Relaxed structures from a DFT study of these cases:
- a Si dangling bond (backed by two Si and one O) with B in place of the Si near the interface of HfO2/SiO2 on Si(001)
- a Si dangling bond (backed by two Si and one O) near the interface of HfO2/SiO2 on Si(001)

They can include metastable forms and reference structures, such as a clean host or a free molecule. Learned potentials proposed many of the starting structures, and made any amorphous part.

A periodic cell (BH3Hf33O130Si121, charge +1, net moment 1 μB), relaxed in r2SCAN:
288
Lattice="10.8885 0 0 0 10.8885 0 1.0762 -0.3654 37.9438" pbc="T T T"
O 2.855 2.734 0.15
O 8.319 8.117 0.208
Si 4.037 3.856 0.287
Si 9.467 9.269 0.266
Si 1.59 1.739 0.416
Si 2.006 7.051 0.372
Si 4.103 9.395 0.435
Si 7.203 6.973 0.498
Si 7.513 1.803 0.566
Si 9.182 3.587 0.614
Si 2.822 0.059 1.63
Si 0.244 8.146 1.555
Si 8.484 0.024 1.719
Si 5.676 2.78 1.663
Si 3.029 5.466 1.724
Si 8.306 5.389 1.814
Si 5.634 8.197 1.755
Si 0.102 2.769 1.862
Si 4.269 1.383 2.997
Si 9.784 6.797 3.022
Si 1.527 9.535 3.018
Si 1.561 4.164 3.086
Si 4.339 6.808 3.142
Si 7.034 9.579 3.062
Si 9.78 1.301 3.206
Si 6.924 4.105 3.177
Si 5.629 0.031 4.41
Si 2.926 2.746 4.401
Si 2.912 8.194 4.41
Si 8.401 8.174 4.394
Si 8.348 2.71 4.465
Si 0.217 5.491 4.472
Si 0.251 10.843 4.514
Si 5.641 5.473 4.554
Si 1.6 1.379 5.817
Si 6.98 1.368 5.816
Si 4.247 4.09 5.831
Si 9.73 4.09 5.813
Si 7.051 6.843 5.834
Si 1.571 6.854 5.82
Si 4.283 9.547 5.797
Si 9.731 9.507 5.826
Si 2.943 0.024 7.194
Si 8.359 0.001 7.158
Si 0.207 2.722 7.181
Si 5.635 2.744 7.172
Si 2.913 5.479 7.18
Si 8.39 5.461 7.198
Si 5.658 8.195 7.183
Si 11.091 8.172 7.201
Si 9.711 1.349 8.545
Si 1.547 4.129 8.533
Si 6.997 4.096 8.54
Si 4.307 1.393 8.554
Si 4.296 6.815 8.556
Si 9.741 6.821 8.58
Si 1.559 9.544 8.551
Si 7.029 9.549 8.556
Si 5.686 0.04 9.901
Si 11.047 -0.035 9.928
Si 8.343 2.724 9.9
Si 2.942 2.798 9.871
Si 5.669 5.462 9.936
Si 11.085 5.457 9.941
Si 2.925 8.184 9.909
Si 8.376 8.182 9.946
Si 1.554 1.411 11.135
Si 4.342 9.546 11.218
Si 7.018 1.375 11.324
Si 4.298 4.116 11.309
Si 9.675 4.098 11.262
Si 1.56 6.828 11.296
Si 7.035 6.818 11.323
Si 9.709 9.489 11.399
Si 2.952 0.088 12.43
Si 11.074 2.721 12.521
Si 8.333 0.002 12.748
Si 5.644 2.737 12.685
Si 8.378 5.446 12.723
Si 2.951 5.53 12.662
Si 5.677 8.212 12.653
Si 11.106 8.102 12.776
Si 1.501 4.127 13.816
Si 1.66 9.638 13.809
Si 4.232 1.341 13.951
Si 9.791 1.375 13.987
Si 6.929 4.138 14.084
Si 4.241 6.966 14.06
Si 6.948 9.561 14.166
Si 9.738 6.713 14.253
Si 2.585 2.557 15.108
Si 0.549 0.214 15.229
Si 8.606 2.95 15.22
Si 3.296 8.813 15.25
Si 5.067 10.467 15.293
Si 5.783 5.816 15.363
Si 8.129 7.925 15.461
O 1.539 1.433 15.685
O 9.606 4.178 15.851
O 6.991 6.816 15.851
B 9.925 5.463 15.955
O 3.124 3.3 16.449
O 8.112 2.107 16.535
O 11.211 10.248 16.621
H 5.361 -0.001 16.693
O 2.532 8.657 16.724
O 5.006 5.472 16.755
O 8.849 8.194 16.946
O 10.071 5.846 17.449
Si 1.314 9.345 17.555
O 6.415 3.587 17.783
Si 7.753 2.708 17.995
Si 2.601 3.332 17.973
O 1.04 3.909 18.016
Si 5.254 4.668 18.125
Si 9.788 7.527 18.066
O 11.26 8.141 18.133
O 9.142 3.488 18.451
Si 10.47 4.421 18.52
O 2.673 1.852 18.581
O 3.787 4.202 18.683
O 1.941 10.206 18.763
O 7.3 1.576 19.015
O 5.944 5.557 19.282
O 9.082 7.534 19.527
Si 2.062 0.73 19.561
O 0.566 1.274 19.892
O 10.59 4.977 20.001
O 6.627 10.081 19.954
Si 7.487 0.553 20.246
O 9.098 0.306 20.305
Si 6.384 5.197 20.802
O 2.928 0.57 20.901
Si 10.333 1.054 21.012
O 7.84 4.565 21.064
Si 9.254 7.962 21.124
Hf 5.99 8.821 21.318
O 5.298 4.154 21.432
O 10.434 8.945 21.39
O 6.372 6.678 21.48
O 3.268 5.762 21.636
O 7.102 1.179 21.668
Hf 9.751 4.514 21.749
O 10.021 2.479 21.794
O 4.129 8.248 21.809
O 7.91 8.565 21.919
O 9.376 6.603 22.046
O 1.544 7.683 22.122
O 2.871 3.147 22.162
Si 3.903 4.376 22.187
O 10.883 0.271 22.321
Si 3.018 7.194 22.333
O 5.375 10.298 22.576
Hf 3.163 1.042 22.813
O 11.311 4.817 23.065
Hf 0.67 9.233 23.054
Hf 7.601 6.654 23.278
O 2.544 9.957 23.264
Hf 6.579 0.857 23.557
O 4.919 1.987 23.588
O 1.556 1.811 23.666
O 3.845 4.627 23.835
O 6.487 5.045 23.793
O 8.879 4.871 23.863
Hf 10.416 1.543 23.953
O 8.406 2.001 23.975
O 3.359 7.236 24.007
O 5.893 7.655 23.969
Hf 1.845 3.831 24.14
Hf 4.424 9.211 24.116
O 11.451 7.846 24.605
Hf 10.43 6.043 24.687
O 8.725 7.461 24.742
O 10.639 10.615 24.721
O 6.205 10.161 24.897
O 3.704 0.352 25.014
Hf 7.511 3.63 24.981
Hf 5.051 5.958 24.957
O 11.004 3.096 25.227
O 1.384 5.499 25.403
O 6.597 1.693 25.543
Hf 4.555 2.224 25.725
O 2.716 3.01 25.856
O 5.595 4.037 25.889
Hf 2.148 7.33 25.978
O 3.714 8.783 26.008
O 6.695 6.298 26.295
O 3.755 6.042 26.471
O 8.598 9.782 26.497
O 9.798 6.013 26.561
Hf 6.811 -0.238 26.766
O 1.455 0.789 26.829
Hf 8.302 7.601 26.755
O 1.278 9.129 26.839
Hf 10.517 10.432 26.775
O 8.002 3.778 26.872
Hf 3.013 10.483 26.887
O 9.923 1.471 27.006
Hf 0.938 2.727 27.139
O 4.695 0.882 27.323
O 6.504 8.819 27.55
Hf 6.512 4.929 27.864
O 1.931 6.905 28.033
O 9.976 7.958 27.987
O 7.27 1.147 28.182
O 10.393 3.932 28.174
O 2.253 3.794 28.287
Hf 8.878 2.513 28.362
O 4.916 3.658 28.399
Hf 3.373 5.484 28.465
O 8.03 6.189 28.51
Hf 9.962 5.873 28.727
O 5.223 6.39 28.82
O 2.77 9.731 28.841
O 10.621 10.346 28.855
Hf 0.834 8.527 28.959
Hf 5.602 1.891 29.2
O 0.924 1.884 29.325
O 7.304 3.494 29.382
Hf 5.766 8.332 29.382
O 5.408 10.494 29.638
O 3.729 1.521 29.876
O 11.067 6.956 30.09
Hf 2.355 2.985 30.185
O 9.281 1.898 30.25
O 2.903 5.125 30.35
O 7.377 8.206 30.365
Hf 3.603 10.373 30.503
Hf 10.9 0.506 30.571
O 9.543 4.682 30.723
O 4.402 8.484 30.873
O 0.927 9.378 30.866
O 5.853 2.523 31.224
Hf 7.933 3.268 31.383
O 1.943 0.88 31.588
O 1.059 3.708 31.638
Si 10.581 4.524 31.945
Si 7.713 8.419 31.933
O 3.51 3.403 32.049
O 7.076 4.944 32.075
Hf 11.168 7.89 32.135
O 2.4 7.231 32.245
O 9.177 7.861 32.189
O 9.883 0.109 32.259
O 7.466 9.969 32.298
Hf 2.522 5.205 32.448
Si 4.834 2.618 32.504
O 7.815 1.726 32.608
O 11.241 5.837 32.602
O 3.208 9.857 32.679
O 6.505 7.607 32.757
Si 8.411 0.264 32.91
O 4.258 1.136 32.867
O 4.725 5.962 32.933
Si 2.744 0.495 32.979
Hf 4.057 7.972 32.955
O 9.765 3.615 33.054
Si 6.376 5.953 33.093
O 5.436 3.329 33.843
O 11.19 8.729 33.929
O 1.926 0.795 34.304
O 2.437 5.216 34.408
O 8.264 0.086 34.534
O 7.18 5.849 34.51
Si 9.983 3.455 34.718
O 3.412 7.632 34.807
O 11.506 2.896 35.067
O 8.786 2.527 35.243
O 9.251 7.478 35.246
O 3.485 2.548 35.329
O 9.635 4.928 35.276
Si 1.953 1.967 35.439
Si 5.112 2.807 35.373
Si 2.44 6.466 35.435
Si 10.749 8.147 35.363
O 6.2 1.581 35.513
Si 8.48 6.07 35.475
Si 7.813 1.258 35.552
O 11.82 6.989 35.724
O 5.436 3.805 36.626
O 10.804 9.223 36.613
O 1.859 1.279 36.907
O 2.869 5.903 36.902
O 7.866 5.997 36.98
O 8.16 0.803 37.055
H 10.742 3.651 37.229
H 5.832 9.608 37.174
O 4.097 7.896 37.897

A periodic cell (BH3Hf33O130Si121, charge +2), relaxed in r2SCAN:
288
Lattice="10.8885 0 0 0 10.8885 0 1.0762 -0.3654 37.9438" pbc="T T T"
O 2.842 2.737 0.185
O 8.312 8.116 0.236
Si 9.46 9.263 0.227
Si 4.028 3.853 0.255
Si 2.002 7.035 0.33
Si 1.579 1.732 0.389
Si 4.103 9.389 0.389
Si 7.511 1.794 0.524
Si 7.197 6.961 0.464
Si 9.184 3.58 0.573
Si 0.241 8.135 1.538
Si 2.822 0.049 1.605
Si 5.673 2.772 1.646
Si 8.476 0.018 1.704
Si 3.019 5.458 1.718
Si 5.627 8.191 1.731
Si 0.087 2.761 1.85
Si 8.306 5.373 1.79
Si 4.264 1.374 2.959
Si 9.778 6.786 2.979
Si 1.521 9.527 2.981
Si 7.028 9.567 3.026
Si 6.918 4.097 3.145
Si 1.551 4.152 3.054
Si 4.331 6.804 3.11
Si 9.769 1.292 3.183
Si 5.621 0.022 4.384
Si 2.918 2.73 4.38
Si 8.335 2.702 4.448
Si 0.199 5.479 4.448
Si 2.9 8.187 4.39
Si 8.394 8.157 4.37
Si 5.629 5.459 4.529
Si 0.243 10.827 4.49
Si 1.588 1.363 5.782
Si 6.967 1.355 5.781
Si 4.238 4.076 5.797
Si 9.716 4.082 5.779
Si 1.556 6.839 5.779
Si 7.041 6.826 5.795
Si 4.273 9.539 5.758
Si 9.723 9.489 5.79
Si 8.347 -0.016 7.125
Si 11.084 2.713 7.148
Si 2.895 5.462 7.149
Si 5.646 8.179 7.148
Si 2.933 0.009 7.171
Si 5.62 2.723 7.151
Si 8.367 5.439 7.179
Si 11.079 8.154 7.178
Si 9.697 1.342 8.489
Si 4.293 1.373 8.527
Si 1.539 4.106 8.496
Si 6.971 4.075 8.515
Si 4.279 6.801 8.501
Si 9.725 6.796 8.538
Si 1.553 9.525 8.513
Si 7.01 9.533 8.507
Si 5.67 0.012 9.882
Si 11.033 -0.034 9.874
Si 8.325 2.69 9.873
Si 2.929 2.776 9.854
Si 5.616 5.434 9.905
Si 11.076 5.434 9.907
Si 2.931 8.169 9.881
Si 8.35 8.16 9.895
Si 1.546 1.38 11.099
Si 9.662 4.068 11.207
Si 1.564 6.812 11.236
Si 6.973 6.81 11.242
Si 4.338 9.521 11.209
Si 6.999 1.342 11.297
Si 4.257 4.1 11.307
Si 9.69 9.494 11.297
Si 2.94 0.069 12.434
Si 11.058 2.673 12.491
Si 8.325 5.444 12.615
Si 11.083 8.119 12.642
Si 8.302 -0.07 12.706
Si 5.631 2.712 12.667
Si 2.894 5.504 12.673
Si 5.666 8.175 12.664
Si 1.645 9.586 13.768
Si 4.231 1.316 13.949
Si 9.771 1.284 13.91
Si 1.404 4.133 13.859
Si 6.951 4.109 14.024
Si 9.787 6.696 14.03
Si 4.224 6.923 14.061
Si 7 9.458 14.181
B 10.604 4.929 14.727
Si 2.569 2.546 15.112
Si 0.538 0.173 15.208
Si 8.664 2.915 15.151
Si 5.818 5.765 15.348
Si 3.266 8.778 15.261
Si 5.088 10.414 15.273
O 9.811 4.099 15.436
Si 8.262 7.797 15.504
O 1.526 1.4 15.625
O 7.055 6.738 15.767
O 3.1 3.311 16.427
O 8.21 2.186 16.517
O 11.193 10.233 16.589
H 5.373 -0.04 16.668
O 5.068 5.439 16.741
O 2.478 8.645 16.708
O 8.914 8.099 16.968
Si 1.288 9.367 17.584
O 6.504 3.597 17.805
O 10.115 5.93 17.89
Si 7.876 2.756 18.013
Si 2.618 3.384 17.983
O 1.102 3.999 18.039
Si 5.329 4.663 18.14
Si 9.808 7.492 18.208
O 11.228 8.261 18.261
O 9.256 3.52 18.423
O 2.697 1.898 18.572
Si 10.541 4.529 18.62
O 3.854 4.207 18.657
O 1.993 10.278 18.702
O 7.44 1.571 18.985
O 5.983 5.579 19.289
Si 2.09 0.775 19.554
O 9.012 7.69 19.622
O 0.587 1.296 19.889
O 6.675 10.106 19.965
O 10.731 4.787 20.185
Si 7.54 0.577 20.256
O 9.141 0.294 20.391
Si 6.416 5.206 20.816
O 2.959 0.59 20.886
Si 10.395 1.055 21.047
O 7.861 4.543 21.055
Si 9.22 7.999 21.216
Hf 6.018 8.832 21.314
O 5.309 4.171 21.431
O 6.412 6.683 21.5
O 10.403 8.963 21.524
O 3.278 5.769 21.648
O 7.101 1.228 21.653
Hf 9.744 4.489 21.823
O 10.045 2.445 21.878
O 4.169 8.245 21.856
O 7.886 8.597 22.035
O 9.346 6.6 22.081
O 1.571 7.709 22.127
O 2.878 3.153 22.16
Si 3.912 4.379 22.189
O 11.024 0.289 22.328
Si 3.036 7.199 22.352
O 5.405 10.301 22.573
Hf 3.172 1.05 22.808
O 11.316 4.833 23.128
Hf 0.706 9.241 23.099
Hf 7.6 6.661 23.332
O 2.592 9.966 23.277
Hf 6.596 0.866 23.545
O 4.926 1.983 23.589
O 1.596 1.827 23.716
O 3.857 4.619 23.843
O 6.489 5.031 23.809
O 8.879 4.876 23.93
Hf 10.444 1.551 23.954
O 8.422 1.999 23.999
O 3.365 7.225 24.029
O 5.897 7.639 24.026
Hf 4.449 9.209 24.119
Hf 1.863 3.843 24.164
O 11.477 7.839 24.636
Hf 10.444 6.044 24.724
O 10.649 10.614 24.723
O 8.748 7.468 24.782
O 6.227 10.163 24.89
O 3.723 0.357 25.039
Hf 7.52 3.624 25.004
Hf 5.055 5.943 24.974
O 11.011 3.093 25.245
O 6.599 1.686 25.549
O 1.394 5.493 25.455
Hf 4.56 2.22 25.724
O 2.729 3.022 25.887
O 5.603 4.03 25.918
Hf 2.166 7.331 25.994
O 3.726 8.787 26.017
O 6.712 6.285 26.314
O 3.771 6.04 26.496
O 8.613 9.778 26.514
O 9.802 6.001 26.599
Hf 6.83 -0.239 26.755
O 1.463 0.789 26.841
Hf 8.308 7.598 26.777
Hf 10.531 10.433 26.774
O 8.006 3.767 26.9
O 1.287 9.129 26.853
Hf 3.027 10.488 26.888
O 9.932 1.466 27.018
Hf 0.944 2.728 27.14
O 4.698 0.895 27.345
O 6.509 8.819 27.552
Hf 6.516 4.924 27.879
O 9.982 7.949 28.013
O 1.944 6.907 28.056
O 7.274 1.135 28.19
O 10.397 3.919 28.199
O 2.248 3.795 28.309
Hf 8.882 2.502 28.365
O 4.911 3.664 28.432
Hf 3.381 5.48 28.474
O 8.032 6.176 28.54
Hf 9.963 5.862 28.735
O 5.227 6.391 28.839
O 2.778 9.722 28.848
O 10.627 10.341 28.862
Hf 0.842 8.52 28.959
Hf 5.601 1.882 29.189
O 0.927 1.873 29.345
O 7.299 3.473 29.395
Hf 5.772 8.33 29.376
O 5.406 10.48 29.647
O 3.733 1.509 29.897
O 11.071 6.948 30.11
Hf 2.361 2.973 30.186
O 9.276 1.883 30.268
O 2.908 5.123 30.369
O 7.384 8.205 30.364
Hf 3.602 10.362 30.502
Hf 10.9 0.496 30.569
O 9.536 4.665 30.741
O 4.407 8.471 30.886
O 0.938 9.369 30.872
O 5.859 2.495 31.234
Hf 7.931 3.244 31.375
O 1.947 0.864 31.602
O 1.063 3.697 31.647
Si 7.712 8.412 31.929
Si 10.582 4.509 31.951
O 3.509 3.39 32.059
O 7.077 4.925 32.076
Hf 11.164 7.871 32.106
O 9.173 7.856 32.208
O 9.887 0.09 32.269
O 2.395 7.221 32.254
O 7.457 9.961 32.304
Hf 2.517 5.193 32.431
Si 4.833 2.602 32.498
O 7.82 1.72 32.642
O 11.236 5.822 32.617
O 3.219 9.844 32.699
O 6.505 7.595 32.754
Si 8.413 0.25 32.904
O 4.258 1.133 32.91
O 4.724 5.948 32.938
Hf 4.061 7.96 32.934
Si 2.749 0.479 32.983
O 9.775 3.595 33.068
Si 6.373 5.942 33.076
O 5.437 3.322 33.841
O 11.208 8.711 33.922
O 1.925 0.779 34.311
O 2.429 5.191 34.41
O 8.269 0.062 34.537
O 7.18 5.837 34.503
Si 9.984 3.441 34.714
O 3.421 7.618 34.817
O 11.505 2.888 35.089
O 8.798 2.512 35.276
O 9.636 4.909 35.293
O 9.259 7.463 35.26
Si 10.762 8.126 35.337
Si 1.951 1.958 35.423
O 3.486 2.536 35.36
Si 5.11 2.793 35.35
Si 8.483 6.055 35.448
Si 2.444 6.452 35.408
Si 7.813 1.243 35.529
O 6.2 1.576 35.528
O 11.832 6.986 35.756
O 5.43 3.798 36.616
O 10.796 9.217 36.595
O 1.849 1.269 36.903
O 2.874 5.873 36.888
O 8.142 0.77 37.046
O 7.86 5.988 36.964
H 5.826 9.597 37.126
H 10.776 3.665 37.211
O 4.092 7.886 37.894

A periodic cell (BH3Hf33O130Si121, charge +2), relaxed in r2SCAN:
288
Lattice="10.8885 0 0 0 10.8885 0 1.0762 -0.3654 37.9438" pbc="T T T"
O 2.848 2.743 0.174
O 8.315 8.125 0.23
Si 4.034 3.861 0.274
Si 9.465 9.272 0.251
Si 1.583 1.744 0.406
Si 2.005 7.051 0.354
Si 4.103 9.402 0.422
Si 7.513 1.807 0.548
Si 7.2 6.974 0.486
Si 9.183 3.593 0.601
Si 2.82 0.063 1.626
Si 0.243 8.148 1.555
Si 8.482 0.031 1.717
Si 5.675 2.784 1.661
Si 3.026 5.47 1.725
Si 8.306 5.39 1.812
Si 5.631 8.202 1.752
Si 0.095 2.775 1.863
Si 4.266 1.388 2.987
Si 9.781 6.801 3.013
Si 1.523 9.541 3.01
Si 1.557 4.169 3.078
Si 4.333 6.816 3.134
Si 7.033 9.584 3.052
Si 9.774 1.307 3.203
Si 6.92 4.111 3.171
Si 5.625 0.038 4.408
Si 2.923 2.749 4.4
Si 2.906 8.201 4.412
Si 8.397 8.178 4.395
Si 0.245 -0.042 4.513
Si 8.342 2.717 4.469
Si 0.211 5.495 4.474
Si 5.635 5.479 4.553
Si 1.593 1.384 5.811
Si 6.975 1.371 5.813
Si 4.242 4.097 5.826
Si 9.724 4.097 5.812
Si 7.045 6.848 5.829
Si 1.566 6.86 5.816
Si 9.725 9.511 5.822
Si 4.281 9.553 5.791
Si 2.936 0.029 7.194
Si 8.351 0.003 7.16
Si 11.09 2.727 7.184
Si 5.629 2.75 7.174
Si 2.908 5.484 7.181
Si 8.381 5.467 7.203
Si 5.652 8.201 7.186
Si 11.084 8.178 7.206
Si 4.303 1.394 8.549
Si 9.704 1.351 8.541
Si 1.542 4.135 8.53
Si 6.989 4.099 8.542
Si 1.557 9.551 8.55
Si 4.291 6.82 8.553
Si 9.733 6.825 8.58
Si 7.024 9.549 8.557
Si 5.679 0.043 9.907
Si 11.038 -0.026 9.933
Si 8.335 2.724 9.904
Si 2.935 2.803 9.875
Si 5.659 5.469 9.944
Si 11.08 5.459 9.945
Si 2.919 8.189 9.912
Si 8.371 8.183 9.954
Si 1.557 1.41 11.133
Si 4.338 9.545 11.219
Si 7.012 1.375 11.326
Si 4.292 4.11 11.31
Si 9.67 4.098 11.258
Si 1.554 6.832 11.294
Si 7.031 6.818 11.329
Si 9.707 9.491 11.401
Si 2.944 0.088 12.439
Si 11.067 2.725 12.539
Si 5.64 2.742 12.693
Si 8.371 5.438 12.731
Si 2.94 5.538 12.674
Si 5.672 8.213 12.661
Si 8.33 0.003 12.752
Si 11.104 8.106 12.781
Si 1.51 4.118 13.809
Si 1.66 9.632 13.817
Si 4.231 1.339 13.946
Si 9.788 1.365 13.997
Si 6.929 4.13 14.095
Si 4.243 6.965 14.069
Si 9.759 6.687 14.245
Si 6.951 9.557 14.163
Si 2.575 2.555 15.131
Si 0.545 0.201 15.242
Si 8.603 2.937 15.235
Si 3.297 8.81 15.26
Si 5.07 10.469 15.303
Si 5.782 5.806 15.373
Si 8.139 7.911 15.469
O 1.534 1.425 15.685
O 9.608 4.167 15.833
O 6.997 6.807 15.838
B 9.936 5.45 15.969
O 8.111 2.091 16.542
O 3.132 3.289 16.459
O 11.213 10.231 16.625
H 5.369 0.009 16.698
O 2.536 8.652 16.727
O 5.003 5.471 16.76
O 8.866 8.178 16.939
O 10.079 5.83 17.439
Si 1.318 9.334 17.569
O 6.429 3.596 17.764
Si 7.754 2.702 18.005
Si 2.61 3.321 17.99
O 1.049 3.898 18.016
Si 5.263 4.665 18.134
Si 9.796 7.514 18.073
O 11.27 8.121 18.129
O 9.153 3.473 18.441
Si 10.48 4.403 18.534
O 2.682 1.837 18.579
O 3.799 4.191 18.688
O 1.944 10.198 18.767
O 7.283 1.581 19.023
O 5.954 5.556 19.282
O 9.082 7.526 19.522
Si 2.068 0.722 19.573
O 0.573 1.271 19.891
O 10.595 4.977 20.002
O 6.628 10.077 19.951
Si 7.489 0.546 20.248
O 9.103 0.311 20.28
Si 6.393 5.198 20.807
O 2.938 0.561 20.905
Si 10.332 1.052 21.008
O 7.847 4.559 21.053
Si 9.258 7.963 21.124
Hf 5.991 8.823 21.328
O 5.304 4.154 21.429
O 10.444 8.942 21.37
O 6.383 6.68 21.476
O 3.272 5.758 21.631
O 7.117 1.165 21.674
O 10.023 2.479 21.783
Hf 9.752 4.511 21.761
O 4.13 8.244 21.792
O 7.919 8.569 21.918
O 9.379 6.603 22.041
O 1.547 7.68 22.116
O 2.88 3.141 22.16
Si 3.908 4.374 22.186
O 10.872 0.266 22.317
Si 3.022 7.192 22.327
O 5.368 10.304 22.578
Hf 3.172 1.04 22.82
Hf 0.673 9.228 23.048
O 11.318 4.816 23.062
Hf 7.607 6.66 23.279
O 2.544 9.953 23.263
Hf 6.583 0.855 23.564
O 4.926 1.989 23.592
O 1.557 1.807 23.66
O 3.849 4.627 23.833
O 6.493 5.049 23.789
O 8.885 4.869 23.855
Hf 10.419 1.538 23.953
O 8.409 2.002 23.974
O 3.365 7.236 24.001
O 5.897 7.66 23.958
Hf 1.849 3.828 24.138
Hf 4.423 9.212 24.119
O 11.455 7.842 24.6
Hf 10.435 6.04 24.688
O 8.732 7.46 24.741
O 10.644 10.612 24.718
O 6.208 10.159 24.898
O 3.707 0.352 25.009
Hf 7.515 3.629 24.978
Hf 5.055 5.959 24.952
O 11.008 3.096 25.223
O 1.389 5.496 25.401
O 6.602 1.691 25.546
Hf 4.561 2.227 25.728
O 2.719 3.008 25.852
O 5.599 4.038 25.884
Hf 2.151 7.329 25.974
O 3.717 8.781 26.008
O 6.697 6.298 26.29
O 3.76 6.042 26.467
O 8.601 9.78 26.496
O 9.801 6.008 26.56
Hf 6.814 -0.243 26.768
O 1.457 0.788 26.827
Hf 8.305 7.6 26.753
O 1.279 9.127 26.835
Hf 10.519 10.43 26.771
O 8.005 3.777 26.869
Hf 3.014 10.483 26.883
O 9.925 1.47 27.001
Hf 0.939 2.726 27.133
O 4.697 0.878 27.322
O 6.51 8.812 27.549
Hf 6.514 4.927 27.858
O 1.93 6.901 28.029
O 9.979 7.953 27.986
O 7.272 1.143 28.183
O 10.395 3.929 28.174
O 2.255 3.789 28.285
Hf 8.879 2.51 28.357
O 4.917 3.65 28.389
Hf 3.373 5.481 28.458
O 8.032 6.185 28.507
Hf 9.964 5.87 28.721
O 5.224 6.385 28.818
O 2.771 9.726 28.836
O 10.622 10.343 28.852
Hf 0.837 8.525 28.953
Hf 5.603 1.888 29.193
O 0.925 1.881 29.325
O 7.303 3.491 29.379
Hf 5.77 8.325 29.378
O 5.407 10.484 29.632
O 3.732 1.515 29.878
O 11.067 6.956 30.091
O 9.28 1.894 30.249
Hf 2.357 2.98 30.18
O 2.905 5.123 30.347
O 7.38 8.202 30.364
Hf 3.602 10.367 30.496
Hf 10.901 0.503 30.565
O 9.543 4.677 30.723
O 4.404 8.478 30.873
O 0.934 9.377 30.862
O 5.857 2.517 31.222
Hf 7.933 3.263 31.374
O 1.945 0.877 31.588
O 1.063 3.706 31.636
Si 10.584 4.521 31.942
Si 7.714 8.418 31.93
O 3.512 3.401 32.047
O 7.08 4.939 32.076
Hf 11.168 7.886 32.12
O 2.4 7.229 32.244
O 9.178 7.862 32.195
O 9.886 0.105 32.258
O 7.464 9.969 32.297
Hf 2.522 5.203 32.436
Si 4.835 2.616 32.497
O 7.82 1.728 32.616
O 11.242 5.835 32.601
O 3.214 9.855 32.68
O 6.507 7.605 32.756
Si 8.413 0.263 32.903
O 4.259 1.139 32.88
O 4.727 5.959 32.932
Hf 4.06 7.971 32.944
Si 2.748 0.493 32.975
O 9.772 3.612 33.056
Si 6.377 5.952 33.086
O 5.437 3.329 33.84
O 11.199 8.723 33.925
O 1.929 0.793 34.303
O 2.435 5.211 34.405
O 8.268 0.082 34.532
O 7.18 5.848 34.509
Si 9.986 3.454 34.712
O 3.417 7.631 34.809
O 11.507 2.897 35.077
O 3.488 2.546 35.344
O 8.793 2.527 35.255
O 9.638 4.924 35.282
O 9.255 7.477 35.255
Si 1.954 1.967 35.43
Si 5.113 2.804 35.362
Si 2.443 6.465 35.421
Si 10.757 8.141 35.352
Si 7.816 1.257 35.54
O 6.203 1.584 35.519
Si 8.483 6.067 35.464
O 11.827 6.991 35.739
O 5.435 3.803 36.624
O 10.802 9.222 36.608
O 1.856 1.281 36.906
O 2.875 5.899 36.896
O 7.868 5.997 36.977
O 8.156 0.797 37.052
H 10.758 3.669 37.228
H 5.831 9.613 37.163
O 4.096 7.9 37.903
